Relaxed structures from a DFT study of tricarbonyl(1,3-cyclohexadiene)ruthenium adsorbed on bare β-Mo2N(001)

They can include metastable forms and reference structures, such as a clean host or a free molecule. Learned potentials proposed many of the starting structures, and made any amorphous part.

A slab (C9H8Mo64N32O3Ru), relaxed in r2SCAN+rVV10 with the first 48 atoms held:
117
Lattice="12.0144 0 0 0 12.0144 0 0 0 27" pbc="T T F"
Mo 3.004 0 5
Mo 9.011 0 5
Mo 0 3.004 5
Mo 6.007 3.004 5
Mo 3.004 6.007 5
Mo 9.011 6.007 5
Mo 0 9.011 5
Mo 6.007 9.011 5
N 4.505 1.502 5.111
N 10.513 1.502 5.111
N 1.502 4.505 5.111
N 7.509 4.505 5.111
N 4.505 7.509 5.111
N 10.513 7.509 5.111
N 1.502 10.513 5.111
N 7.509 10.513 5.111
Mo 0 0 5.221
Mo 6.007 0 5.221
Mo 3.004 3.004 5.221
Mo 9.011 3.004 5.221
Mo 0 6.007 5.221
Mo 6.007 6.007 5.221
Mo 3.004 9.011 5.221
Mo 9.011 9.011 5.221
Mo 1.502 1.502 6.975
Mo 7.509 1.502 6.975
Mo 4.505 4.505 6.975
Mo 10.513 4.505 6.975
Mo 1.502 7.509 6.975
Mo 7.509 7.509 6.975
Mo 4.505 10.513 6.975
Mo 10.513 10.513 6.975
N 3.004 0 7.085
N 9.011 0 7.085
N 0 3.004 7.085
N 6.007 3.004 7.085
N 3.004 6.007 7.085
N 9.011 6.007 7.085
N 0 9.011 7.085
N 6.007 9.011 7.085
Mo 4.505 1.502 7.196
Mo 10.513 1.502 7.196
Mo 1.502 4.505 7.196
Mo 7.509 4.505 7.196
Mo 4.505 7.509 7.196
Mo 10.513 7.509 7.196
Mo 1.502 10.513 7.196
Mo 7.509 10.513 7.196
Mo 9.011 9.004 8.892
N 7.522 7.52 9.036
Mo 3.028 9.03 9.045
N 1.49 1.497 9.084
N 7.499 1.51 9.067
N 4.52 4.511 9.081
N 10.52 4.518 9.097
N 1.518 7.513 9.078
N 4.514 10.523 9.05
N 10.501 10.502 9.134
Mo 5.974 0.014 9.178
Mo 3.006 2.998 9.165
Mo 9.014 3.012 9.185
Mo 0.026 6.012 9.21
Mo 6.043 6.017 9.195
Mo 11.983 11.996 9.233
Mo 3.033 0.031 9.288
Mo 9.029 0.047 9.297
Mo 6.008 3.004 9.3
Mo 12.011 3.011 9.319
Mo 2.998 6.003 9.296
Mo 8.95 5.956 9.284
Mo 6.013 8.978 9.301
Mo 0.054 9.08 9.256
Mo 4.52 7.516 10.942
N 8.901 9.014 10.884
Mo 7.574 10.577 10.933
Mo 4.484 1.521 10.969
Mo 7.514 1.501 11.046
Mo 10.495 1.511 10.993
Mo 1.506 4.477 10.984
Mo 7.509 4.483 10.969
Mo 1.525 10.387 10.988
Mo 4.589 10.561 11.034
Mo 1.507 1.48 11.067
Mo 4.451 4.491 11.061
Mo 10.483 4.515 11.083
Mo 7.462 7.338 11.091
Mo 1.368 7.464 11.078
N 3.113 8.996 11.118
Mo 10.404 7.581 11.217
Mo 10.633 10.521 11.232
N 6.005 0.072 11.348
N 0.03 0.075 11.414
N 2.986 2.981 11.387
N 8.992 3.005 11.388
N 0 5.9 11.39
N 5.941 5.912 11.379
C 11.758 9.03 12.315
O 1.047 8.944 12.583
C 9.139 7.619 12.964
C 9.167 10.356 13.007
O 8.003 10.754 13.082
O 7.953 7.327 13.193
Ru 10.339 9.007 13.682
H 0.616 7.456 14.716
H 10.707 5.926 15.081
C 11.695 7.809 15.14
H 0.464 9.833 15.398
C 11.626 9.171 15.492
C 9.262 8.744 15.654
H 8.248 9.132 15.659
H 8.637 6.707 15.762
C 10.814 6.765 15.774
C 10.316 9.683 15.761
H 10.154 10.74 15.931
C 9.438 7.333 16.159
H 11.324 6.363 16.659
H 9.32 7.331 17.25

A slab (C9H8Mo64N32O3Ru), relaxed in r2SCAN+rVV10 with the first 48 atoms held:
117
Lattice="12.0144 0 0 0 12.0144 0 0 0 27" pbc="T T F"
Mo 3.004 0 5
Mo 9.011 0 5
Mo 0 3.004 5
Mo 6.007 3.004 5
Mo 3.004 6.007 5
Mo 9.011 6.007 5
Mo 0 9.011 5
Mo 6.007 9.011 5
N 4.505 1.502 5.111
N 10.513 1.502 5.111
N 1.502 4.505 5.111
N 7.509 4.505 5.111
N 4.505 7.509 5.111
N 10.513 7.509 5.111
N 1.502 10.513 5.111
N 7.509 10.513 5.111
Mo 0 0 5.221
Mo 6.007 0 5.221
Mo 3.004 3.004 5.221
Mo 9.011 3.004 5.221
Mo 0 6.007 5.221
Mo 6.007 6.007 5.221
Mo 3.004 9.011 5.221
Mo 9.011 9.011 5.221
Mo 1.502 1.502 6.975
Mo 7.509 1.502 6.975
Mo 4.505 4.505 6.975
Mo 10.513 4.505 6.975
Mo 1.502 7.509 6.975
Mo 7.509 7.509 6.975
Mo 4.505 10.513 6.975
Mo 10.513 10.513 6.975
N 3.004 0 7.085
N 9.011 0 7.085
N 0 3.004 7.085
N 6.007 3.004 7.085
N 3.004 6.007 7.085
N 9.011 6.007 7.085
N 0 9.011 7.085
N 6.007 9.011 7.085
Mo 4.505 1.502 7.196
Mo 10.513 1.502 7.196
Mo 1.502 4.505 7.196
Mo 7.509 4.505 7.196
Mo 4.505 7.509 7.196
Mo 10.513 7.509 7.196
Mo 1.502 10.513 7.196
Mo 7.509 10.513 7.196
Mo 12.008 6.017 8.873
N 1.51 1.484 9.085
N 7.514 1.505 9.071
N 4.498 4.502 9.078
N 10.524 4.514 9.117
N 1.487 7.508 9.051
N 7.512 7.51 9.078
N 4.5 10.503 9.09
N 10.511 10.511 9.07
Mo 0.01 12.013 9.145
Mo 3.01 2.965 9.178
Mo 9.027 3.022 9.18
Mo 11.991 2.981 9.227
Mo 6.005 6.006 9.187
Mo 2.991 8.987 9.204
Mo 9.011 9.021 9.196
Mo 6.011 12.009 9.171
Mo 2.995 -0.001 9.326
Mo 6.005 3.008 9.302
Mo 9.003 5.99 9.306
Mo 3.058 6.076 9.275
Mo 0.029 9.015 9.321
Mo 6.017 9.011 9.308
Mo 8.954 11.956 9.286
N 0.014 6.079 10.864
Mo 4.512 1.497 10.981
Mo 10.541 1.454 11.01
Mo 7.49 4.516 10.971
Mo 1.513 4.609 10.983
Mo 10.486 7.417 10.967
Mo 4.543 7.513 10.967
Mo 1.495 10.523 10.98
Mo 7.501 10.517 10.97
Mo 7.454 1.478 11.057
Mo 1.406 1.716 11.108
Mo 4.525 4.519 11.06
Mo 7.53 7.496 11.058
Mo 1.671 7.551 11.099
Mo 10.476 10.438 11.055
Mo 4.506 10.547 11.072
Mo 10.53 4.335 11.2
N 3.076 2.99 11.323
N 8.891 2.971 11.327
N 0.029 11.947 11.256
N 6.008 6.027 11.388
N 8.969 9.006 11.376
N 3.085 9.065 11.401
N 6.011 11.995 11.392
C 11.473 2.563 12.613
C 1.458 5.62 12.798
C 10.821 5.603 12.922
O 10.748 1.634 13.081
O 10.555 6.783 13.138
O 1.667 6.791 13.158
Ru 0.135 4.23 13.517
H 2.538 3.035 14.646
H 0.807 1.232 14.918
C 1.527 3.243 14.989
C 10.996 3.809 15.331
H 9.938 4.05 15.295
C 1.251 4.583 15.385
H 2.011 5.354 15.411
H 10.659 1.706 15.53
C 11.897 4.908 15.55
C 0.78 2.083 15.603
H 11.578 5.928 15.729
C 11.342 2.46 15.921
H 1.308 1.765 16.512
H 11.183 2.503 17.005

A slab (C9H8Mo64N32O3Ru), relaxed in r2SCAN+rVV10 with the first 48 atoms held:
117
Lattice="12.0144 0 0 0 12.0144 0 0 0 27" pbc="T T F"
Mo 3.004 0 5
Mo 9.011 0 5
Mo 0 3.004 5
Mo 6.007 3.004 5
Mo 3.004 6.007 5
Mo 9.011 6.007 5
Mo 0 9.011 5
Mo 6.007 9.011 5
N 4.505 1.502 5.111
N 10.513 1.502 5.111
N 1.502 4.505 5.111
N 7.509 4.505 5.111
N 4.505 7.509 5.111
N 10.513 7.509 5.111
N 1.502 10.513 5.111
N 7.509 10.513 5.111
Mo 0 0 5.221
Mo 6.007 0 5.221
Mo 3.004 3.004 5.221
Mo 9.011 3.004 5.221
Mo 0 6.007 5.221
Mo 6.007 6.007 5.221
Mo 3.004 9.011 5.221
Mo 9.011 9.011 5.221
Mo 1.502 1.502 6.975
Mo 7.509 1.502 6.975
Mo 4.505 4.505 6.975
Mo 10.513 4.505 6.975
Mo 1.502 7.509 6.975
Mo 7.509 7.509 6.975
Mo 4.505 10.513 6.975
Mo 10.513 10.513 6.975
N 3.004 0 7.085
N 9.011 0 7.085
N 0 3.004 7.085
N 6.007 3.004 7.085
N 3.004 6.007 7.085
N 9.011 6.007 7.085
N 0 9.011 7.085
N 6.007 9.011 7.085
Mo 4.505 1.502 7.196
Mo 10.513 1.502 7.196
Mo 1.502 4.505 7.196
Mo 7.509 4.505 7.196
Mo 4.505 7.509 7.196
Mo 10.513 7.509 7.196
Mo 1.502 10.513 7.196
Mo 7.509 10.513 7.196
Mo 0.021 0.021 8.897
N 1.506 1.505 9.041
Mo 6.003 0.005 9.148
N 7.496 1.516 9.082
N 4.5 4.5 9.08
N 10.505 4.494 9.074
Mo 0.003 6.002 9.137
N 1.516 7.495 9.082
N 7.514 7.515 9.086
N 4.493 10.504 9.078
N 10.521 10.52 9.052
Mo 2.99 2.988 9.198
Mo 8.987 3.003 9.236
Mo 6.007 6.008 9.171
Mo 2.999 8.987 9.237
Mo 9.021 9.023 9.206
Mo 12.007 8.993 9.241
Mo 8.99 12.005 9.241
Mo 3.08 0.089 9.273
Mo 6.021 3.014 9.31
Mo 0.091 3.081 9.27
Mo 3.016 6.022 9.311
Mo 8.975 5.959 9.302
Mo 5.959 8.975 9.304
N 0.069 0.076 10.9
Mo 4.508 1.501 10.973
Mo 1.5 4.505 10.971
Mo 7.527 4.508 10.996
Mo 4.509 7.528 10.997
Mo 10.61 7.529 10.994
Mo 7.531 10.608 10.997
Mo 7.638 1.424 11.106
Mo 10.51 1.374 11.051
Mo 1.613 1.611 11.084
Mo 10.529 4.44 11.061
Mo 4.545 4.545 11.06
Mo 7.505 7.5 11.064
Mo 1.435 7.644 11.105
Mo 10.405 10.403 11.102
Mo 1.366 10.519 11.066
Mo 4.446 10.532 11.065
N 5.942 0.031 11.28
N 0.032 5.941 11.262
N 9.008 3.031 11.408
N 3.089 3.087 11.397
N 6.023 6.024 11.386
N 8.942 8.942 11.391
N 3.036 9.014 11.412
C 11.919 9.574 12.332
C 9.603 11.922 12.338
O 12.006 8.264 12.62
O 8.291 12.006 12.623
O 1.365 1.345 13.329
C 0.541 0.485 13.462
Ru 11.256 11.205 13.623
H 10.364 8.616 14.607
H 8.634 10.486 14.65
C 10.598 9.599 14.999
C 9.641 10.632 15.022
H 0.704 9.288 15.13
H 9.493 0.751 15.222
C 11.931 10.009 15.331
C 10.157 11.921 15.381
H 11.587 1.002 16.529
C 0.139 10.914 16.522
H 1.147 11.33 16.472
C 11.104 0.023 16.555
H 0.095 10.316 17.441
H 10.527 12 17.487

A slab (C9H8Mo64N32O3Ru), relaxed in r2SCAN+rVV10 with the first 48 atoms held:
117
Lattice="12.0144 0 0 0 12.0144 0 0 0 27" pbc="T T F"
Mo 3.004 0 5
Mo 9.011 0 5
Mo 0 3.004 5
Mo 6.007 3.004 5
Mo 3.004 6.007 5
Mo 9.011 6.007 5
Mo 0 9.011 5
Mo 6.007 9.011 5
N 4.505 1.502 5.111
N 10.513 1.502 5.111
N 1.502 4.505 5.111
N 7.509 4.505 5.111
N 4.505 7.509 5.111
N 10.513 7.509 5.111
N 1.502 10.513 5.111
N 7.509 10.513 5.111
Mo 0 0 5.221
Mo 6.007 0 5.221
Mo 3.004 3.004 5.221
Mo 9.011 3.004 5.221
Mo 0 6.007 5.221
Mo 6.007 6.007 5.221
Mo 3.004 9.011 5.221
Mo 9.011 9.011 5.221
Mo 1.502 1.502 6.975
Mo 7.509 1.502 6.975
Mo 4.505 4.505 6.975
Mo 10.513 4.505 6.975
Mo 1.502 7.509 6.975
Mo 7.509 7.509 6.975
Mo 4.505 10.513 6.975
Mo 10.513 10.513 6.975
N 3.004 0 7.085
N 9.011 0 7.085
N 0 3.004 7.085
N 6.007 3.004 7.085
N 3.004 6.007 7.085
N 9.011 6.007 7.085
N 0 9.011 7.085
N 6.007 9.011 7.085
Mo 4.505 1.502 7.196
Mo 10.513 1.502 7.196
Mo 1.502 4.505 7.196
Mo 7.509 4.505 7.196
Mo 4.505 7.509 7.196
Mo 10.513 7.509 7.196
Mo 1.502 10.513 7.196
Mo 7.509 10.513 7.196
Mo 11.995 0.003 9.002
N 10.489 4.523 9.028
N 1.505 1.475 9.145
N 7.505 1.529 9.078
N 4.486 4.491 9.087
Mo 11.991 5.996 9.091
N 1.488 7.486 9.061
N 7.513 7.506 9.081
N 4.521 10.479 9.064
N 10.49 10.518 9.063
Mo 3.103 0.104 9.214
Mo 11.975 2.999 9.223
Mo 9.002 3.07 9.202
Mo 6.01 6.004 9.165
Mo 3.047 8.933 9.168
Mo 11.896 8.895 9.218
Mo 9.019 9.031 9.212
Mo 6.014 12.005 9.182
Mo 3.005 2.968 9.263
Mo 6.028 3.046 9.307
Mo 3.032 6.04 9.285
Mo 8.992 6.002 9.313
Mo 6.03 9.034 9.306
Mo 8.929 11.974 9.279
Mo 1.541 10.506 10.901
Mo 4.448 1.439 11.032
Mo 10.518 1.545 10.964
Mo 1.454 4.462 11.014
Mo 7.476 4.532 10.988
Mo 4.497 7.502 10.972
Mo 10.606 7.545 11.01
Mo 7.535 10.531 10.995
N 11.897 0.073 11.069
Mo 7.523 1.504 11.054
Mo 10.559 4.344 11.095
Mo 4.527 4.571 11.074
Mo 7.537 7.506 11.061
Mo 1.537 7.683 11.076
Mo 10.555 10.364 11.103
Mo 4.469 10.703 11.077
Mo 1.476 1.68 11.198
N 0.016 6.013 11.166
N 6.088 0.026 11.349
N 3.126 9.045 11.332
N 8.928 3.033 11.382
N 3.106 3.104 11.431
N 6.029 6.048 11.387
N 8.973 8.98 11.415
C 0.003 3.028 11.989
C 2.397 11.992 12.224
C 0.139 9.633 12.298
O 0.245 8.365 12.673
O 3.652 11.981 12.661
O 11.506 3.571 13.031
Ru 0.509 11.537 13.061
H 10.32 1.316 13.966
C 10.945 0.518 14.363
H 9.407 11.049 14.4
H 0.589 1.907 14.66
C 0.234 0.888 14.758
H 10.832 9.315 14.944
H 1.251 9.693 15.029
C 0.564 10.531 14.972
C 10.213 11.401 15.05
C 1.123 11.832 15.083
H 2.174 12.012 15.27
C 11.161 10.245 15.411
H 9.73 11.801 15.951
H 11.155 10.067 16.494

A slab (C9H8Mo64N32O3Ru), relaxed in rev-vdW-DF2 with the first 48 atoms held:
117
Lattice="12.0456 0 0 0 12.0456 0 0 0 27.0702" pbc="T T F"
Mo 3.012 0 5.013
Mo 9.034 0 5.013
Mo 0 3.012 5.013
Mo 6.023 3.012 5.013
Mo 3.012 6.023 5.013
Mo 9.034 6.023 5.013
Mo 0 9.034 5.013
Mo 6.023 9.034 5.013
N 4.517 1.506 5.124
N 10.54 1.506 5.124
N 1.506 4.517 5.124
N 7.529 4.517 5.124
N 4.517 7.529 5.124
N 10.54 7.529 5.124
N 1.506 10.54 5.124
N 7.529 10.54 5.124
Mo 0 0 5.235
Mo 6.023 0 5.235
Mo 3.012 3.012 5.235
Mo 9.034 3.012 5.235
Mo 0 6.023 5.235
Mo 6.023 6.023 5.235
Mo 3.012 9.034 5.235
Mo 9.034 9.034 5.235
Mo 1.506 1.506 6.993
Mo 7.529 1.506 6.993
Mo 4.517 4.517 6.993
Mo 10.54 4.517 6.993
Mo 1.506 7.529 6.993
Mo 7.529 7.529 6.993
Mo 4.517 10.54 6.993
Mo 10.54 10.54 6.993
N 3.012 0 7.103
N 9.034 0 7.103
N 0 3.012 7.103
N 6.023 3.012 7.103
N 3.012 6.023 7.103
N 9.034 6.023 7.103
N 0 9.034 7.103
N 6.023 9.034 7.103
Mo 4.517 1.506 7.215
Mo 10.54 1.506 7.215
Mo 1.506 4.517 7.215
Mo 7.529 4.517 7.215
Mo 4.517 7.529 7.215
Mo 10.54 7.529 7.215
Mo 1.506 10.54 7.215
Mo 7.529 10.54 7.215
Mo 9.032 9.025 8.925
N 1.493 1.501 9.108
N 7.521 1.515 9.094
N 4.526 4.52 9.106
N 10.546 4.528 9.12
N 1.513 7.528 9.095
N 7.537 7.534 9.061
Mo 3.03 9.047 9.094
N 4.524 10.549 9.079
Mo 5.997 0.012 9.201
Mo 3.012 3.005 9.189
Mo 9.041 3.019 9.209
Mo 0.02 6.031 9.235
Mo 6.053 6.028 9.215
N 10.525 10.531 9.159
Mo 3.038 0.028 9.308
Mo 9.051 0.041 9.315
Mo 0 3.023 9.339
Mo 6.024 3.012 9.319
Mo 3.007 6.023 9.316
Mo 8.986 5.981 9.303
Mo 6.029 9.003 9.32
Mo 0.04 9.097 9.274
Mo 12.02 12.027 9.254
N 8.926 9.034 10.92
Mo 4.497 1.521 11.008
Mo 10.525 1.515 11.033
Mo 1.509 4.495 11.027
Mo 7.53 4.491 11.004
Mo 4.534 7.526 10.984
Mo 1.527 10.431 11.028
Mo 7.587 10.605 10.973
Mo 1.511 1.496 11.1
Mo 7.529 1.507 11.079
Mo 4.475 4.504 11.094
Mo 10.515 4.53 11.114
Mo 7.493 7.367 11.124
Mo 1.398 7.523 11.109
Mo 4.587 10.584 11.068
N 3.124 9.016 11.171
Mo 10.449 7.6 11.251
Mo 10.64 10.544 11.268
N 0.029 0.069 11.426
N 6.016 0.065 11.368
N 3 2.995 11.403
N 9.019 3.013 11.404
N 0.011 5.938 11.404
N 5.971 5.936 11.397
C 11.793 9.059 12.349
O 1.056 8.994 12.63
C 9.171 7.648 13.009
C 9.191 10.403 13.023
O 8.015 10.788 13.124
O 7.979 7.342 13.23
Ru 10.367 9.04 13.72
H 0.691 7.643 14.835
H 10.892 5.999 15.189
C 11.766 7.949 15.238
H 0.38 10.031 15.474
C 11.606 9.315 15.56
C 9.262 8.749 15.685
H 8.218 9.074 15.656
H 8.752 6.669 15.815
C 10.258 9.754 15.793
C 10.932 6.863 15.872
H 10.026 10.809 15.941
C 9.512 7.355 16.217
H 11.448 6.505 16.782
H 9.369 7.365 17.314

A slab (C9H8Mo64N32O3Ru), relaxed in vdW-DF2 with the first 48 atoms held:
117
Lattice="12.3616 0 0 0 12.3616 0 0 0 27.7803" pbc="T T F"
Mo 3.091 0 5.144
Mo 9.271 0 5.144
Mo 0 3.091 5.144
Mo 6.181 3.091 5.144
Mo 3.091 6.181 5.144
Mo 9.271 6.181 5.144
Mo 0 9.271 5.144
Mo 6.181 9.271 5.144
N 4.635 1.545 5.259
N 10.817 1.545 5.259
N 1.545 4.635 5.259
N 7.726 4.635 5.259
N 4.635 7.726 5.259
N 10.817 7.726 5.259
N 1.545 10.817 5.259
N 7.726 10.817 5.259
Mo 0 0 5.372
Mo 6.181 0 5.372
Mo 3.091 3.091 5.372
Mo 9.271 3.091 5.372
Mo 0 6.181 5.372
Mo 6.181 6.181 5.372
Mo 3.091 9.271 5.372
Mo 9.271 9.271 5.372
Mo 1.545 1.545 7.177
Mo 7.726 1.545 7.177
Mo 4.635 4.635 7.177
Mo 10.817 4.635 7.177
Mo 1.545 7.726 7.177
Mo 7.726 7.726 7.177
Mo 4.635 10.817 7.177
Mo 10.817 10.817 7.177
N 3.091 0 7.29
N 9.271 0 7.29
N 0 3.091 7.29
N 6.181 3.091 7.29
N 3.091 6.181 7.29
N 9.271 6.181 7.29
N 0 9.271 7.29
N 6.181 9.271 7.29
Mo 4.635 1.545 7.404
Mo 10.817 1.545 7.404
Mo 1.545 4.635 7.404
Mo 7.726 4.635 7.404
Mo 4.635 7.726 7.404
Mo 10.817 7.726 7.404
Mo 1.545 10.817 7.404
Mo 7.726 10.817 7.404
Mo 9.274 9.28 9.181
N 7.717 1.555 9.346
N 7.749 7.74 9.324
Mo 3.125 9.303 9.304
N 4.652 10.832 9.33
N 1.533 1.536 9.367
Mo 3.089 3.083 9.428
Mo 9.273 3.099 9.447
N 4.651 4.642 9.359
N 10.825 4.651 9.377
N 1.569 7.733 9.374
N 10.813 10.812 9.397
Mo 6.145 0.02 9.454
Mo 0.015 6.181 9.483
Mo 6.209 6.187 9.466
Mo 0.094 9.368 9.537
Mo 12.327 12.344 9.514
Mo 3.14 0.046 9.591
Mo 9.29 0.051 9.607
Mo 0 3.098 9.622
Mo 6.176 3.088 9.605
Mo 9.187 6.113 9.588
Mo 3.075 6.172 9.603
Mo 6.189 9.227 9.608
N 9.169 9.323 11.249
Mo 4.605 1.566 11.317
Mo 10.786 1.57 11.335
Mo 1.56 4.596 11.325
Mo 7.732 4.594 11.308
Mo 4.63 7.758 11.284
Mo 1.594 10.669 11.326
Mo 7.779 10.855 11.264
Mo 1.551 1.514 11.408
Mo 7.739 1.525 11.384
Mo 4.582 4.625 11.399
Mo 10.796 4.636 11.421
Mo 7.632 7.516 11.433
Mo 1.349 7.612 11.424
N 3.213 9.274 11.443
Mo 4.754 10.875 11.376
Mo 11.043 10.825 11.542
Mo 10.649 7.829 11.6
N 6.184 0.084 11.692
N 3.075 3.067 11.709
N 9.245 3.088 11.712
N 12.337 6.046 11.734
N 6.093 6.071 11.71
N 0.042 0.095 11.755
C 11.988 9.321 12.732
O 0.962 9.156 12.913
C 9.411 7.732 13.371
O 8.213 7.451 13.59
O 8.211 10.976 13.612
C 9.299 10.471 13.756
Ru 10.599 9.184 14.245
H 0.702 7.523 15.006
H 11.154 5.917 15.257
C 12.149 7.8 15.519
C 12.064 9.109 16.036
H 0.533 9.8 15.973
C 11.306 6.651 16.054
H 9.121 6.55 16.207
C 9.703 8.617 16.337
H 8.692 8.974 16.501
C 10.764 9.558 16.46
C 9.941 7.139 16.622
H 11.877 6.134 16.837
H 10.61 10.577 16.789
H 9.915 6.984 17.709

A slab (C9H8Mo64N32O3Ru), relaxed in rev-vdW-DF2 with the first 48 atoms held:
117
Lattice="12.0456 0 0 0 12.0456 0 0 0 27.0702" pbc="T T F"
Mo 3.012 0 5.013
Mo 9.034 0 5.013
Mo 0 3.012 5.013
Mo 6.023 3.012 5.013
Mo 3.012 6.023 5.013
Mo 9.034 6.023 5.013
Mo 0 9.034 5.013
Mo 6.023 9.034 5.013
N 4.517 1.506 5.124
N 10.54 1.506 5.124
N 1.506 4.517 5.124
N 7.529 4.517 5.124
N 4.517 7.529 5.124
N 10.54 7.529 5.124
N 1.506 10.54 5.124
N 7.529 10.54 5.124
Mo 0 0 5.235
Mo 6.023 0 5.235
Mo 3.012 3.012 5.235
Mo 9.034 3.012 5.235
Mo 0 6.023 5.235
Mo 6.023 6.023 5.235
Mo 3.012 9.034 5.235
Mo 9.034 9.034 5.235
Mo 1.506 1.506 6.993
Mo 7.529 1.506 6.993
Mo 4.517 4.517 6.993
Mo 10.54 4.517 6.993
Mo 1.506 7.529 6.993
Mo 7.529 7.529 6.993
Mo 4.517 10.54 6.993
Mo 10.54 10.54 6.993
N 3.012 0 7.103
N 9.034 0 7.103
N 0 3.012 7.103
N 6.023 3.012 7.103
N 3.012 6.023 7.103
N 9.034 6.023 7.103
N 0 9.034 7.103
N 6.023 9.034 7.103
Mo 4.517 1.506 7.215
Mo 10.54 1.506 7.215
Mo 1.506 4.517 7.215
Mo 7.529 4.517 7.215
Mo 4.517 7.529 7.215
Mo 10.54 7.529 7.215
Mo 1.506 10.54 7.215
Mo 7.529 10.54 7.215
Mo 12.029 0.005 9.075
N 7.524 1.531 9.099
N 4.501 4.507 9.111
N 10.519 4.536 9.055
N 1.499 7.516 9.081
N 7.534 7.527 9.108
N 4.535 10.516 9.085
N 10.52 10.544 9.086
Mo 3.098 0.093 9.234
N 1.509 1.486 9.16
Mo 12.014 3.015 9.242
Mo 9.021 3.067 9.219
Mo 6.025 6.021 9.192
Mo 12.03 6.015 9.157
Mo 11.935 8.93 9.24
Mo 3.061 8.966 9.177
Mo 9.044 9.049 9.238
Mo 6.028 12.039 9.201
Mo 3.011 2.978 9.28
Mo 6.039 3.049 9.323
Mo 3.033 6.049 9.305
Mo 9.018 6.016 9.33
Mo 6.038 9.046 9.325
Mo 8.967 12.016 9.296
Mo 1.537 10.519 10.945
Mo 10.531 1.562 11.011
Mo 7.498 4.542 11.024
Mo 4.511 7.518 11.014
Mo 7.557 10.555 11.033
Mo 4.463 1.437 11.069
Mo 7.537 1.505 11.085
Mo 10.594 4.379 11.128
Mo 1.467 4.458 11.064
Mo 4.539 4.566 11.104
Mo 7.541 7.525 11.096
Mo 10.623 7.576 11.062
Mo 1.494 7.661 11.108
Mo 10.578 10.413 11.134
Mo 4.467 10.7 11.108
N 11.911 0.079 11.152
Mo 1.462 1.655 11.229
N 0.013 6.019 11.241
N 3.102 9.036 11.335
N 6.094 0.01 11.358
N 8.955 3.049 11.391
N 3.103 3.088 11.444
N 6.036 6.052 11.406
N 8.994 9.005 11.431
C 0 3.037 12.03
C 0.124 9.652 12.342
C 2.395 12.007 12.272
O 0.196 8.368 12.707
O 3.667 12.003 12.687
O 11.505 3.546 13.08
Ru 0.53 11.536 13.13
H 10.444 1.348 14.103
C 11.048 0.52 14.488
H 9.464 11.119 14.494
H 0.721 1.852 14.779
C 0.328 0.837 14.867
H 10.827 9.324 15.047
C 0.576 10.491 15.033
H 1.237 9.62 15.064
C 10.284 11.441 15.155
C 1.189 11.772 15.155
H 2.256 11.912 15.337
C 11.201 10.252 15.503
H 9.803 11.842 16.067
H 11.214 10.078 16.595

A slab (C9H8Mo64N32O3Ru), relaxed in vdW-DF2 with the first 48 atoms held:
117
Lattice="12.3616 0 0 0 12.3616 0 0 0 27.7803" pbc="T T F"
Mo 3.091 0 5.144
Mo 9.271 0 5.144
Mo 0 3.091 5.144
Mo 6.181 3.091 5.144
Mo 3.091 6.181 5.144
Mo 9.271 6.181 5.144
Mo 0 9.271 5.144
Mo 6.181 9.271 5.144
N 4.635 1.545 5.259
N 10.817 1.545 5.259
N 1.545 4.635 5.259
N 7.726 4.635 5.259
N 4.635 7.726 5.259
N 10.817 7.726 5.259
N 1.545 10.817 5.259
N 7.726 10.817 5.259
Mo 0 0 5.372
Mo 6.181 0 5.372
Mo 3.091 3.091 5.372
Mo 9.271 3.091 5.372
Mo 0 6.181 5.372
Mo 6.181 6.181 5.372
Mo 3.091 9.271 5.372
Mo 9.271 9.271 5.372
Mo 1.545 1.545 7.177
Mo 7.726 1.545 7.177
Mo 4.635 4.635 7.177
Mo 10.817 4.635 7.177
Mo 1.545 7.726 7.177
Mo 7.726 7.726 7.177
Mo 4.635 10.817 7.177
Mo 10.817 10.817 7.177
N 3.091 0 7.29
N 9.271 0 7.29
N 0 3.091 7.29
N 6.181 3.091 7.29
N 3.091 6.181 7.29
N 9.271 6.181 7.29
N 0 9.271 7.29
N 6.181 9.271 7.29
Mo 4.635 1.545 7.404
Mo 10.817 1.545 7.404
Mo 1.545 4.635 7.404
Mo 7.726 4.635 7.404
Mo 4.635 7.726 7.404
Mo 10.817 7.726 7.404
Mo 1.545 10.817 7.404
Mo 7.726 10.817 7.404
N 10.79 4.651 9.315
Mo 12.336 6.161 9.32
N 1.529 7.69 9.348
N 4.654 10.777 9.337
N 10.788 10.824 9.339
Mo 12.331 12.358 9.27
N 1.55 1.518 9.434
N 7.721 1.575 9.358
N 4.612 4.62 9.366
Mo 6.182 6.18 9.435
N 7.729 7.723 9.36
Mo 3.124 9.202 9.443
Mo 6.192 12.355 9.449
Mo 3.2 0.121 9.505
Mo 12.326 3.068 9.498
Mo 9.261 3.163 9.479
Mo 12.247 9.143 9.508
Mo 9.283 9.296 9.487
Mo 3.085 3.064 9.551
Mo 6.207 3.145 9.614
Mo 3.125 6.233 9.592
Mo 9.248 6.181 9.622
Mo 6.21 9.306 9.61
Mo 9.185 12.308 9.591
Mo 1.571 10.857 11.237
Mo 10.835 1.566 11.29
Mo 1.48 4.597 11.346
Mo 7.689 4.668 11.334
Mo 4.628 7.727 11.315
Mo 10.89 7.699 11.317
Mo 7.749 10.842 11.341
N 12.236 0.068 11.399
Mo 4.583 1.506 11.363
Mo 7.753 1.546 11.395
Mo 10.862 4.413 11.434
Mo 4.655 4.724 11.412
N 0 6.175 11.448
Mo 7.754 7.733 11.4
Mo 1.621 7.956 11.421
Mo 10.873 10.611 11.45
Mo 4.598 11.03 11.41
Mo 1.534 1.751 11.552
N 6.267 0.039 11.674
N 9.176 3.107 11.715
N 6.205 6.235 11.714
N 9.233 9.227 11.744
N 3.234 9.341 11.656
N 3.211 3.218 11.764
C 0.013 3.126 12.433
C 2.423 0.002 12.659
C 0.144 9.935 12.74
O 3.698 12.318 13.05
O 0.357 8.677 13.093
O 11.882 3.598 13.507
Ru 0.564 11.84 13.532
H 10.502 0.963 14.807
C 11.272 0.274 15.14
H 10.031 10.877 15.143
H 0.392 1.853 15.259
C 0.19 0.796 15.38
H 1.729 10.119 15.486
C 0.918 10.84 15.492
H 11.727 9.362 15.634
C 1.268 12.221 15.569
H 2.289 0.201 15.674
C 10.789 11.339 15.78
C 11.954 10.341 16.058
H 10.28 11.596 16.719
H 12.07 10.194 17.14
